Relaxed crystal structures

Li13Ni2N5 (P6/mmm), relaxed in r2SCAN:
{"group": "P6/mmm", "cell": {"a": 3.664, "c": 18.594}, "sites": [["Li", "1a", 0, 0, 0], ["N", "2e", 0, 0, 0.1017], ["Ni", "2e", 0, 0, 0.1982], ["N", "2e", 0, 0, 0.2947], ["Li", "2e", 0, 0, 0.3964], ["N", "1b", 0, 0, 0.5], ["Li", "4h", "1/3", "2/3", 0.1119], ["Li", "4h", "1/3", "2/3", 0.2845], ["Li", "2d", "1/3", "2/3", 0.5]]}

Li7NiN2 (R-3m), relaxed in r2SCAN:
{"group": "R-3m", "cell": {"a": 3.629, "c": 36.328}, "sites": [["Ni", "3a", 0, 0, 0], ["Li", "3b", 0, 0, 0.5], ["N", "6c", 0, 0, 0.0491], ["Li", "6c", 0, 0, 0.1012], ["Li", "6c", 0, 0, 0.3708], ["Li", "6c", 0, 0, 0.2791]]}

Li7NiN2 (P3m1), relaxed in r2SCAN:
{"group": "P3m1", "cell": {"a": 3.66, "c": 10.632}, "sites": [["N", "1a", 0, 0, 0], ["Li", "1a", 0, 0, 0.1804], ["N", "1a", 0, 0, 0.3593], ["Ni", "1a", 0, 0, 0.5278], ["Li", "1a", 0, 0, 0.8206], ["Li", "1b", "1/3", "2/3", 0.4036], ["Li", "1c", "2/3", "1/3", 0.3521], ["Li", "1c", "2/3", "1/3", 0.639], ["Li", "1b", "1/3", "2/3", 0.995], ["Li", "1c", "2/3", "1/3", 0.0013]]}

Li13Ni2N5 (P-3m1), relaxed in r2SCAN:
{"group": "P-3m1", "cell": {"a": 3.654, "c": 18.597}, "sites": [["N", "1a", 0, 0, 0], ["Ni", "2c", 0, 0, 0.0947], ["N", "2c", 0, 0, 0.1915], ["Li", "2c", 0, 0, 0.2929], ["N", "2c", 0, 0, 0.3965], ["Li", "1b", 0, 0, 0.5], ["Li", "2d", "2/3", "1/3", 0.0215], ["Li", "2d", "1/3", "2/3", 0.1694], ["Li", "2d", "2/3", "1/3", 0.194], ["Li", "2d", "1/3", "2/3", 0.3927], ["Li", "2d", "2/3", "1/3", 0.4002]]}

Li7NiN2 (R-3m), relaxed in r2SCAN:
{"group": "R-3m", "cell": {"a": 3.624, "c": 74.38}, "sites": [["N", "3a", 0, 0, 0], ["N", "3b", 0, 0, 0.5], ["Ni", "6c", 0, 0, 0.0237], ["N", "6c", 0, 0, 0.0478], ["Li", "6c", 0, 0, 0.0729], ["Li", "6c", 0, 0, 0.2267], ["Li", "6c", 0, 0, 0.4744], ["Li", "6c", 0, 0, 0.2911], ["Li", "6c", 0, 0, 0.3826], ["Li", "6c", 0, 0, 0.339], ["Li", "6c", 0, 0, 0.1657]]}

Li13Ni2N4 (P3m1), relaxed in r2SCAN:
{"group": "P3m1", "cell": {"a": 3.637, "c": 21.926}, "sites": [["Li", "1a", 0, 0, 0], ["N", "1a", 0, 0, 0.0851], ["Ni", "1a", 0, 0, 0.1669], ["N", "1a", 0, 0, 0.2471], ["Ni", "1a", 0, 0, 0.3274], ["N", "1a", 0, 0, 0.4094], ["Li", "1a", 0, 0, 0.4956], ["N", "1a", 0, 0, 0.5835], ["Li", "1a", 0, 0, 0.6702], ["Li", "1b", "1/3", "2/3", 0.0804], ["Li", "1c", "2/3", "1/3", 0.104], ["Li", "1b", "1/3", "2/3", 0.228], ["Li", "1c", "2/3", "1/3", 0.266], ["Li", "1b", "1/3", "2/3", 0.3902], ["Li", "1c", "2/3", "1/3", 0.4122], ["Li", "1b", "1/3", "2/3", 0.5798], ["Li", "1c", "2/3", "1/3", 0.5883], ["Li", "1b", "1/3", "2/3", 0.7821], ["Li", "1c", "2/3", "1/3", 0.8898]]}
